Relaxed structures from a DFT study of a C vacancy near the interface of SiO2 on 4H-SiC(1-100)

They can include metastable forms and reference structures, such as a clean host or a free molecule. Learned potentials proposed many of the starting structures, and made any amorphous part.

A periodic cell (C79H4O69Si112, charge -4), relaxed in r2SCAN:
264
Lattice="12.3112 0 0 0 10.0772 0 -0.1149 0.7693 25.09" pbc="T T T"
Si 7.63 5.161 0.211
Si 4.537 5.274 0.195
C 7.766 7.066 0.211
C 1.497 7.183 0.244
C 4.613 7.191 0.162
H 3.046 10.032 0.183
Si 1.485 5.29 0.331
Si 10.754 5.143 0.367
C 10.75 7.035 0.374
Si 3.036 2.773 1.144
C 9.16 4.538 1.126
C 6.08 4.572 1.052
Si 6.17 7.772 1.083
Si 12.303 2.646 1.169
Si 6.1 2.684 1.156
Si 9.189 2.691 1.234
C 12.305 4.535 1.172
C 3.04 4.674 1.183
Si 3.063 7.765 1.161
Si 9.221 7.757 1.212
Si 12.285 7.76 1.203
C 3.051 9.63 1.204
C 12.24 9.637 1.194
C 6.174 9.653 1.167
C 9.2 9.651 1.181
C 1.528 2.088 2.021
C 4.557 2.103 2.002
Si 1.509 0.2 2.064
Si 4.596 0.21 2.057
Si 7.669 0.195 2.112
Si 10.73 0.185 2.114
C 7.646 2.088 2.058
C 10.749 2.079 2.069
Si 6.111 5.209 2.908
Si 9.181 5.204 2.937
C 3.059 7.132 2.924
C 6.155 7.112 2.858
C 9.214 7.102 2.944
C 12.29 7.096 2.942
Si 3.056 5.24 2.975
Si 12.293 5.193 2.969
C 1.516 4.59 3.84
C 4.59 4.592 3.813
C 7.651 4.587 3.801
C 10.733 4.585 3.815
Si 7.671 7.738 3.831
Si 10.752 7.728 3.85
Si 1.518 7.75 3.845
Si 4.607 7.761 3.812
C 1.503 9.632 3.819
C 4.6 9.637 3.811
C 7.675 9.62 3.844
Si 1.54 2.695 3.857
Si 4.576 2.689 3.863
Si 7.635 2.693 3.866
Si 10.746 2.697 3.853
C 10.741 9.616 3.854
Si -0.021 0.185 4.735
Si 3.053 0.205 4.732
Si 6.127 0.207 4.74
Si 9.202 0.181 4.747
C 3.038 2.068 4.696
C 6.129 2.067 4.682
C 9.206 2.074 4.712
C 12.284 2.078 4.707
Si 1.529 5.218 5.635
Si 4.591 5.221 5.616
Si 7.641 5.218 5.606
Si 10.74 5.213 5.612
C 1.504 7.12 5.602
C 4.602 7.131 5.57
C 7.681 7.116 5.583
C 10.749 7.107 5.609
Si 0 2.695 6.5
Si 9.177 2.691 6.504
C 3.048 4.64 6.488
C 6.13 4.635 6.459
C 9.206 4.588 6.478
C 12.273 4.59 6.493
Si -0.023 7.744 6.498
Si 9.204 7.745 6.487
Si 3.067 7.762 6.489
Si 6.13 7.763 6.481
C 3.043 9.62 6.479
C 6.14 9.619 6.48
C 9.218 9.627 6.505
C 12.279 9.626 6.498
Si 3.339 2.678 6.636
Si 5.839 2.675 6.62
C 7.669 2.069 7.341
Si 4.592 0.381 7.36
C 1.491 2.07 7.352
C 10.75 2.093 7.386
Si 1.526 10.284 7.364
Si 7.654 10.284 7.361
Si 10.751 10.276 7.388
Si 6.1 5.214 8.224
C 6.147 7.121 8.249
Si -0.035 5.214 8.275
Si 3.081 5.211 8.27
Si 9.196 5.217 8.257
C -0.035 7.112 8.286
C 3.06 7.121 8.273
C 9.21 7.115 8.266
Si 4.594 2.653 8.738
Si 1.521 2.671 9.099
Si 7.623 2.682 9.09
C 1.497 4.577 9.145
C 7.649 4.585 9.092
Si 1.526 7.747 9.14
Si 4.621 7.746 9.136
Si 7.664 7.753 9.139
C 4.595 9.595 9.136
C 7.678 9.627 9.146
Si 10.75 2.705 9.172
C 4.61 4.628 9.184
C 10.728 4.602 9.205
Si 10.732 7.748 9.166
C 1.502 9.621 9.155
C 10.755 9.635 9.174
C 3.053 2.023 9.914
C 6.105 2.053 9.963
C 9.193 2.081 10.016
Si 3.075 10.239 9.989
Si 6.11 10.277 9.98
Si 9.205 10.279 10.027
C -0.017 2.099 10.105
Si -0.015 10.276 10.062
Si 7.638 5.223 10.825
Si 1.496 5.224 10.894
Si 4.646 5.212 10.945
C 1.521 7.119 10.934
C 7.68 7.127 10.941
Si 10.715 5.251 11
C 4.663 7.108 10.952
C 10.714 7.147 10.991
Si 3.051 2.682 11.565
Si 6.061 2.663 11.664
C 3.034 4.575 11.748
Si 9.199 2.682 11.773
C 9.121 4.561 11.768
Si 3.116 7.694 11.773
Si -0.023 7.76 11.794
Si 6.165 7.798 11.821
C 3.07 9.559 11.807
C 6.14 9.666 11.773
C 9.218 9.69 11.837
Si -0.01 2.746 11.904
C 6.207 4.541 11.86
C -0.048 4.645 11.921
Si 9.174 7.813 11.857
C -0.02 9.623 11.882
C 1.616 2.055 12.648
C 4.519 2.084 12.593
C 7.596 2.121 12.638
Si 4.591 10.272 12.639
C 10.732 2.087 12.711
Si 1.572 10.232 12.662
Si 7.64 10.335 12.659
Si 10.758 10.294 12.763
O 8.701 4.939 13.152
O 3.259 6.92 13.25
O 12.241 7.104 13.315
Si 2.984 5.322 13.429
Si 7.152 4.431 13.489
O 6.386 7.489 13.474
O 8.989 7.564 13.513
Si 0.088 5.501 13.582
H 10.66 2.475 13.735
O 7.329 2.835 13.911
O 2.113 2.508 13.973
Si 3.757 2.769 14.092
H 4.621 9.827 14.056
O 1.557 5.236 14.202
O 1.69 9.739 14.225
O 7.624 9.726 14.195
O 3.989 4.399 14.346
Si 7.662 8.097 14.309
O 10.82 9.839 14.368
O 11.389 5.104 14.803
O 6.663 5.115 14.859
O 4.184 2.081 15.486
Si 1.75 9.013 15.642
O 2.784 7.756 15.748
O 7.659 7.816 15.925
Si 11.186 9.42 15.875
O 0.233 8.527 15.988
Si 11.331 4.696 16.349
Si 6.106 5.164 16.352
O 11.016 3.108 16.463
O 5.079 6.423 16.455
O 9.966 8.686 16.625
O 11.51 0.62 16.813
Si 3.989 7.54 16.812
O 2.271 10.103 16.753
Si 4.185 2.853 16.892
O 5.474 3.8 16.965
O 2.948 3.878 17.105
O 10.114 5.456 17.085
O 4.626 9.041 17.092
O 0.432 4.941 17.157
Si 8.505 8.354 17.221
O 7.397 5.277 17.286
Si 11.696 2.042 17.467
O 0.934 2.433 17.724
Si 3.584 10.167 17.704
Si 1.526 3.941 17.839
O 4.162 1.592 17.931
Si 8.786 5.541 18.004
O 7.778 9.64 17.965
O 3.262 7.116 18.21
O 8.673 7.151 18.342
O 11.033 2.159 18.934
O 8.893 4.369 19.148
O 3.193 9.61 19.185
O 1.808 4.345 19.38
Si 3.343 8.03 19.547
Si 8.022 10.203 19.499
O 9.599 9.806 19.622
O 7.89 1.792 19.78
O 4.827 7.789 20.131
Si 8.557 3.26 20.318
O 11.708 8.177 20.342
Si 11.282 2.175 20.535
O 2.092 7.616 20.457
O 7.017 9.32 20.474
Si 10.677 9.384 20.751
Si 1.213 4.358 20.885
O 11.543 0.655 21.039
O 0.198 3.102 21.014
O 9.903 2.801 21.099
O 0.391 5.756 21.052
Si 0.623 7.364 21.079
Si 6.107 8.071 21.08
O 6.926 6.675 21.23
O 7.775 4.19 21.426
O 2.441 4.164 21.946
O 9.677 8.974 21.936
Si 7.801 5.658 22.172
O 9.244 6.438 22.311
O 5.472 8.338 22.525
O 0.633 7.922 22.571
Si 9.379 7.891 23.077
O 2.941 8.973 23.115
Si 2.747 4.522 23.514
Si 4.476 8.929 23.646
O 4.099 5.433 23.747
O 7.325 5.476 23.71
Si 1.415 8.8 23.677
O 0.765 10.309 23.679
O 4.986 10.49 23.729
O 7.654 0.896 23.861
O 10.495 0.861 23.883
O 1.458 5.441 23.897
O 7.995 8.224 23.887
H 10.692 5.512 24.038
O 10.659 8.121 24.036
Si 11.98 1.037 24.583
Si 6.18 1.115 24.581
Si 9.076 1.203 24.62
O 2.858 3.265 24.557
O 5.968 2.725 24.742
O -0.103 2.657 24.754
O 9.099 2.827 24.805

A periodic cell (C79H4O69Si112, charge +1, net moment 1 μB), relaxed in r2SCAN:
264
Lattice="12.3112 0 0 0 10.0772 0 -0.1149 0.7693 25.09" pbc="T T T"
Si 7.629 5.167 0.182
Si 4.535 5.28 0.17
C 7.768 7.072 0.204
C 1.498 7.185 0.238
C 4.613 7.193 0.153
H 3.045 10.035 0.177
Si 10.757 5.144 0.349
Si 1.487 5.295 0.311
C 10.75 7.037 0.372
Si 6.17 7.773 1.049
Si 6.101 2.695 1.144
Si 3.036 2.789 1.128
C 9.158 4.542 1.133
C 6.082 4.577 1.057
Si 3.064 7.766 1.123
Si -0.003 2.656 1.171
Si 9.191 2.7 1.235
C -0.002 4.54 1.18
C 3.042 4.681 1.189
Si 9.221 7.759 1.195
Si 12.291 7.763 1.18
C 3.052 9.635 1.201
C 12.246 9.643 1.198
C 6.175 9.656 1.163
C 9.202 9.655 1.181
Si 1.51 0.2 2.045
Si 4.602 0.205 2.021
C 4.558 2.105 2.021
Si 7.673 0.185 2.087
Si 10.733 0.187 2.094
C 1.546 2.093 2.057
C 7.633 2.083 2.085
C 10.751 2.083 2.079
Si 6.115 5.22 2.871
Si 9.187 5.213 2.914
Si 12.288 5.207 2.947
Si 3.05 5.259 2.945
C 3.06 7.145 2.92
C 6.154 7.117 2.855
C 12.294 7.108 2.945
C 9.215 7.108 2.95
Si 1.522 2.719 3.84
Si 4.574 2.72 3.804
Si 7.662 2.707 3.838
Si 10.749 2.707 3.834
C 1.518 4.604 3.849
C 4.59 4.605 3.811
C 7.645 4.588 3.806
C 10.732 4.594 3.82
Si 7.671 7.729 3.808
Si 10.755 7.734 3.835
Si 1.521 7.758 3.821
Si 4.609 7.754 3.778
C 1.515 9.648 3.829
C 4.602 9.643 3.809
C 7.679 9.62 3.847
C 10.746 9.624 3.856
Si -0.022 0.189 4.724
Si 3.062 0.191 4.709
Si 6.135 0.167 4.705
Si 9.213 0.178 4.733
C -0.022 2.087 4.719
C 6.094 2.067 4.723
C 9.205 2.078 4.722
C 3.08 2.092 4.763
Si 1.49 5.249 5.61
Si 4.583 5.24 5.576
Si 7.668 5.214 5.582
Si 10.736 5.23 5.595
C 1.511 7.137 5.609
C 4.603 7.127 5.573
C 7.675 7.099 5.588
C 10.75 7.118 5.611
Si 6.163 2.711 6.457
Si 9.216 2.708 6.485
Si 12.271 2.719 6.481
Si 3.004 2.792 6.513
C 3.042 4.646 6.499
C 6.1 4.578 6.479
C 9.203 4.591 6.486
C 12.267 4.604 6.502
Si 3.062 7.742 6.486
Si 6.146 7.72 6.469
Si 9.213 7.738 6.492
Si 12.28 7.751 6.506
C -0.022 9.639 6.501
C 3.056 9.641 6.483
C 6.17 9.595 6.465
C 9.223 9.629 6.503
Si 4.638 10.163 7.348
C 1.502 2.086 7.374
C 7.653 2.066 7.362
C 10.749 2.089 7.402
Si 7.685 10.245 7.373
Si 1.513 10.265 7.382
Si 10.757 10.265 7.401
Si 6.123 5.236 8.244
C 6.145 7.117 8.244
Si 9.208 5.232 8.267
Si 12.254 5.236 8.287
Si 3.038 5.254 8.291
C 3.055 7.135 8.275
C 9.21 7.123 8.27
C 12.271 7.126 8.291
Si 4.551 2.768 9.029
Si 1.467 2.712 9.138
Si 7.662 2.716 9.124
C 7.652 4.598 9.096
Si 4.621 7.723 9.149
C 4.6 9.606 9.128
C 7.68 9.634 9.144
Si 10.745 2.72 9.192
C 1.482 4.598 9.153
C 4.597 4.63 9.162
C 10.723 4.609 9.215
Si 7.677 7.749 9.156
Si 1.505 7.753 9.162
Si 10.728 7.752 9.191
C 1.499 9.638 9.157
C 10.755 9.642 9.178
C 3.052 2.048 9.871
C 6.075 2.078 9.891
C 9.187 2.082 10.02
Si 3.06 10.224 10.003
Si 6.126 10.267 9.985
C -0.025 2.103 10.113
Si -0.028 10.275 10.092
Si 9.216 10.275 10.052
Si 7.644 5.242 10.846
Si 1.474 5.244 10.926
C 1.513 7.134 10.936
C 4.661 7.119 10.933
C 7.678 7.138 10.937
Si 4.642 5.232 10.992
Si 10.714 5.264 11.027
C 10.708 7.155 10.998
Si 3.042 2.709 11.593
Si 6.045 2.687 11.681
C 3.029 4.594 11.739
Si 9.205 2.691 11.794
C 6.198 4.554 11.842
C 9.115 4.566 11.775
Si 3.105 7.704 11.779
Si -0.035 7.769 11.82
Si 6.172 7.809 11.832
C 3.073 9.575 11.786
C 6.135 9.684 11.75
C 9.218 9.697 11.838
Si -0.023 2.762 11.932
C -0.05 4.655 11.933
Si 9.172 7.821 11.883
C -0.024 9.632 11.885
C 1.61 2.051 12.628
C 4.511 2.094 12.569
C 7.589 2.117 12.6
Si 4.59 10.282 12.646
C 10.727 2.092 12.72
Si 1.566 10.223 12.689
Si 7.643 10.329 12.667
Si 10.756 10.295 12.801
O 8.684 4.94 13.146
O 3.278 6.929 13.229
O 12.236 7.109 13.319
Si 7.139 4.447 13.517
Si 2.985 5.338 13.456
O 6.374 7.505 13.458
O 8.963 7.564 13.511
Si 0.074 5.511 13.628
H 10.655 2.486 13.744
O 7.271 2.827 13.85
O 2.127 2.531 13.919
Si 3.769 2.777 14.115
H 4.627 9.83 14.051
O 1.559 5.247 14.196
O 1.726 9.715 14.215
O 7.601 9.727 14.182
O 4.009 4.403 14.312
Si 7.646 8.097 14.343
O 10.814 9.827 14.367
O 11.373 5.088 14.806
O 6.635 5.12 14.856
O 4.199 2.073 15.474
O 2.786 7.734 15.737
Si 1.755 8.994 15.665
O 7.636 7.817 15.932
O 0.229 8.515 15.95
Si 11.179 9.405 15.899
Si 11.329 4.68 16.376
Si 6.104 5.159 16.384
O 5.068 6.405 16.448
O 11.016 3.092 16.452
O 9.944 8.664 16.597
O 2.275 10.096 16.745
O 11.51 0.61 16.805
Si 3.981 7.522 16.83
Si 4.194 2.832 16.911
O 5.486 3.776 16.947
O 2.951 3.855 17.074
O 0.449 4.928 17.132
O 10.12 5.453 17.096
O 4.618 9.022 17.087
Si 8.496 8.35 17.245
O 7.421 5.267 17.262
Si 11.695 2.031 17.472
O 0.936 2.42 17.709
Si 3.583 10.145 17.719
Si 1.533 3.924 17.831
O 4.17 1.567 17.925
Si 8.793 5.532 18.021
O 7.77 9.641 17.96
O 3.249 7.098 18.217
O 8.664 7.142 18.349
O 11.03 2.147 18.933
O 8.886 4.366 19.162
O 3.181 9.589 19.189
O 1.816 4.331 19.367
Si 8.019 10.205 19.497
Si 3.334 8.011 19.558
O 9.594 9.788 19.612
O 7.892 1.785 19.785
O 4.819 7.774 20.142
Si 8.562 3.244 20.323
O 11.695 8.154 20.347
Si 11.284 2.16 20.534
O 2.09 7.603 20.48
O 7.018 9.314 20.471
Si 10.675 9.374 20.737
Si 1.211 4.335 20.866
O 0.207 3.077 21.016
O 11.54 10.716 21.044
O 9.908 2.788 21.108
O 0.394 5.731 21.062
Si 0.612 7.339 21.069
Si 6.114 8.065 21.06
O 6.938 6.673 21.237
O 7.785 4.173 21.447
O 2.442 4.139 21.942
O 9.678 8.983 21.943
Si 7.802 5.644 22.159
O 9.242 6.425 22.359
O 5.497 8.338 22.527
O 0.615 7.894 22.578
Si 9.377 7.896 23.064
O 2.939 8.963 23.114
Si 2.747 4.502 23.486
Si 1.407 8.791 23.638
Si 4.478 8.928 23.605
O 7.309 5.469 23.714
O 0.777 10.308 23.689
O 4.966 10.494 23.743
O 4.097 5.413 23.757
O 7.65 0.903 23.862
O 10.503 0.884 23.896
O 1.462 5.416 23.908
O 8.002 8.25 23.907
H 10.7 5.488 24.032
O 10.654 8.132 24.048
Si 11.994 1.044 24.566
Si 6.174 1.118 24.553
Si 9.075 1.209 24.599
O 2.864 3.26 24.577
O -0.072 2.661 24.785
O 5.959 2.727 24.759
O 9.073 2.83 24.827

A periodic cell (C79H4O69Si112, charge +3, net moment 1 μB), relaxed in r2SCAN:
264
Lattice="12.3112 0 0 0 10.0772 0 -0.1149 0.7693 25.09" pbc="T T T"
C 7.813 7.049 0.144
C 4.633 7.192 0.143
Si 7.628 5.136 0.151
Si 4.536 5.276 0.154
C 1.494 7.186 0.229
H 3.045 10.036 0.165
Si 10.749 5.11 0.322
Si 1.49 5.295 0.296
C 10.737 7.011 0.325
C 6.085 4.582 1.048
Si 6.103 2.696 1.131
Si 3.036 2.792 1.108
C 9.157 4.54 1.125
Si 3.066 7.771 1.119
Si 6.162 7.791 1.071
Si 9.19 2.695 1.228
Si 12.304 2.657 1.153
C -0.004 4.546 1.169
C 3.045 4.684 1.181
Si 9.22 7.801 1.226
Si 12.3 7.784 1.183
C 3.054 9.638 1.19
C 6.184 9.662 1.154
C 9.204 9.666 1.175
C 12.241 9.65 1.186
Si 1.509 0.202 2.034
Si 4.6 0.211 2.011
C 1.542 2.096 2.036
C 4.56 2.108 2.007
Si 7.67 0.199 2.09
Si 10.738 0.2 2.096
C 7.634 2.091 2.08
C 10.752 2.09 2.074
Si 6.119 5.223 2.862
Si 9.189 5.216 2.906
Si 12.284 5.21 2.938
Si 3.051 5.261 2.934
C 3.062 7.148 2.913
C 6.16 7.123 2.854
C 9.212 7.117 2.942
C 12.286 7.111 2.935
Si 1.508 2.721 3.811
Si 4.577 2.728 3.784
Si 7.669 2.719 3.831
Si 10.748 2.714 3.831
C 1.518 4.607 3.839
C 4.593 4.611 3.802
C 7.649 4.603 3.802
C 10.732 4.602 3.815
Si 7.667 7.747 3.816
Si 10.757 7.746 3.843
Si 1.521 7.756 3.816
Si 4.606 7.759 3.776
C 1.508 9.644 3.82
C 4.603 9.648 3.801
C 7.675 9.632 3.85
C 10.743 9.632 3.854
Si 3.055 0.185 4.686
Si 6.128 0.188 4.699
Si 9.212 0.19 4.739
Si 12.286 0.192 4.725
C -0.022 2.091 4.713
C 3.068 2.083 4.715
C 6.099 2.083 4.712
C 9.205 2.088 4.723
Si 1.494 5.236 5.608
Si 4.593 5.237 5.57
Si 7.677 5.233 5.581
Si 10.74 5.236 5.595
C 1.516 7.131 5.606
C 4.603 7.13 5.571
C 7.671 7.127 5.593
C 10.749 7.125 5.61
Si 6.211 2.748 6.433
Si 2.955 2.753 6.435
Si 9.225 2.72 6.49
Si 12.267 2.722 6.481
C 3.067 4.603 6.503
C 6.111 4.598 6.476
C 9.207 4.604 6.486
C 12.272 4.605 6.501
Si 3.061 7.729 6.487
Si 6.137 7.732 6.48
Si 12.28 7.75 6.513
Si 9.216 7.751 6.503
C -0.025 9.638 6.499
C 9.217 9.64 6.507
C 3.047 9.654 6.478
C 6.14 9.654 6.481
C 1.507 2.081 7.373
C 7.66 2.081 7.371
C 10.754 2.094 7.405
Si 4.593 10.114 7.365
Si 1.497 10.261 7.393
Si 7.689 10.262 7.391
Si 10.755 10.27 7.41
Si 6.138 5.238 8.25
C 6.148 7.125 8.246
Si 3.042 5.235 8.297
Si 9.217 5.239 8.276
Si 12.258 5.237 8.294
C -0.036 7.127 8.291
C 3.063 7.125 8.271
C 9.215 7.129 8.272
Si 1.475 2.717 9.149
Si 7.683 2.726 9.145
C 7.661 4.604 9.104
C 4.599 9.634 9.132
Si 10.755 2.724 9.204
Si 4.598 2.752 9.169
C 1.49 4.598 9.156
C 4.608 4.607 9.152
C 10.73 4.613 9.218
Si 1.508 7.748 9.171
Si 4.624 7.717 9.153
Si 7.687 7.752 9.168
Si 10.733 7.755 9.202
C 1.503 9.637 9.161
C 7.686 9.639 9.151
C 10.76 9.645 9.183
C 3.058 2.05 9.893
C 6.114 2.07 9.94
C 9.201 2.086 10.031
Si 3.05 10.226 10.029
Si 6.146 10.262 10.013
C -0.013 2.104 10.116
Si -0.025 10.276 10.106
Si 9.225 10.278 10.068
Si 1.48 5.245 10.939
Si 7.653 5.245 10.863
C 1.519 7.133 10.938
C 4.666 7.122 10.929
C 7.684 7.14 10.94
Si 4.65 5.229 11.016
Si 10.723 5.266 11.039
C 10.714 7.157 11.001
Si 3.044 2.712 11.63
Si 6.062 2.687 11.738
C 3.037 4.596 11.748
Si 9.217 2.692 11.815
C 9.123 4.567 11.787
Si 3.107 7.703 11.789
Si -0.031 7.771 11.829
Si 6.181 7.807 11.845
C 3.078 9.575 11.796
C 6.139 9.681 11.766
C 9.224 9.699 11.847
Si -0.016 2.764 11.947
C 6.207 4.556 11.858
C -0.042 4.657 11.937
Si 9.18 7.823 11.894
C -0.018 9.633 11.891
C 1.612 2.049 12.648
C 4.516 2.091 12.592
C 7.607 2.115 12.63
C 10.738 2.092 12.731
Si 1.568 10.22 12.711
Si 4.594 10.278 12.669
Si 7.653 10.326 12.691
Si 10.764 10.295 12.818
O 8.694 4.946 13.154
O 3.294 6.929 13.231
O 12.241 7.11 13.322
Si 7.154 4.456 13.547
Si 2.993 5.341 13.476
O 6.38 7.492 13.46
O 8.968 7.559 13.514
Si 0.076 5.513 13.64
H 10.67 2.486 13.757
O 2.128 2.537 13.934
O 7.286 2.833 13.873
Si 3.772 2.775 14.147
H 4.63 9.815 14.068
O 1.564 5.252 14.201
O 1.739 9.704 14.226
O 7.602 9.713 14.196
O 4.016 4.402 14.322
Si 7.651 8.081 14.357
O 10.821 9.821 14.373
O 11.366 5.08 14.799
O 6.634 5.127 14.874
O 4.204 2.064 15.495
O 2.792 7.726 15.749
Si 1.76 8.985 15.683
O 7.637 7.792 15.938
Si 11.182 9.396 15.911
O 0.232 8.507 15.953
O 11.016 3.083 16.443
Si 11.328 4.672 16.373
Si 6.104 5.155 16.409
O 5.067 6.398 16.474
O 9.943 8.651 16.593
O 11.508 0.599 16.817
O 2.276 10.091 16.759
Si 4.199 2.825 16.937
Si 3.979 7.515 16.853
O 5.491 3.767 16.961
O 2.956 3.85 17.082
O 0.453 4.924 17.114
O 10.124 5.448 17.094
O 4.615 9.014 17.116
Si 8.499 8.334 17.247
O 7.426 5.257 17.276
Si 11.694 2.028 17.469
O 0.934 2.417 17.708
Si 3.579 10.14 17.74
Si 1.53 3.921 17.823
O 4.169 1.561 17.948
O 7.762 9.627 17.947
Si 8.802 5.526 18.025
O 3.237 7.092 18.238
O 8.671 7.135 18.359
O 11.026 2.151 18.93
O 8.899 4.363 19.17
O 3.168 9.586 19.209
O 1.794 4.34 19.362
Si 8.012 10.2 19.474
Si 3.316 8.009 19.572
O 9.588 9.784 19.597
O 7.886 1.775 19.765
O 4.794 7.768 20.181
Si 8.562 3.224 20.303
O 11.686 8.142 20.339
Si 11.279 2.158 20.528
O 2.081 7.603 20.511
O 7.02 9.306 20.462
Si 10.681 9.377 20.702
Si 1.197 4.331 20.857
O 0.197 3.074 21.028
Si 6.114 8.065 21.046
O 11.541 10.71 21.037
O 9.896 2.766 21.111
O 0.38 5.725 21.083
Si 0.597 7.33 21.069
O 6.942 6.671 21.229
O 7.767 4.143 21.433
O 2.439 4.136 21.928
O 9.687 8.979 21.927
Si 7.783 5.611 22.123
O 9.234 6.394 22.348
O 5.547 8.346 22.544
O 0.572 7.899 22.589
Si 9.368 7.868 22.994
O 2.947 8.936 23.105
Si 2.748 4.501 23.462
Si 1.411 8.792 23.615
Si 4.49 8.929 23.584
O 4.099 5.415 23.747
O 7.303 5.453 23.69
O 0.79 10.311 23.688
O 4.954 10.5 23.744
O 7.65 0.892 23.854
O 10.505 0.876 23.887
O 1.467 5.418 23.899
O 8.029 8.257 23.921
H 10.698 5.467 24.001
O 10.584 8.155 24.07
Si 6.172 1.123 24.533
Si 11.998 1.051 24.544
Si 9.076 1.215 24.576
O 2.866 3.264 24.564
O 5.969 2.73 24.749
O -0.081 2.667 24.769
O 9.073 2.832 24.819
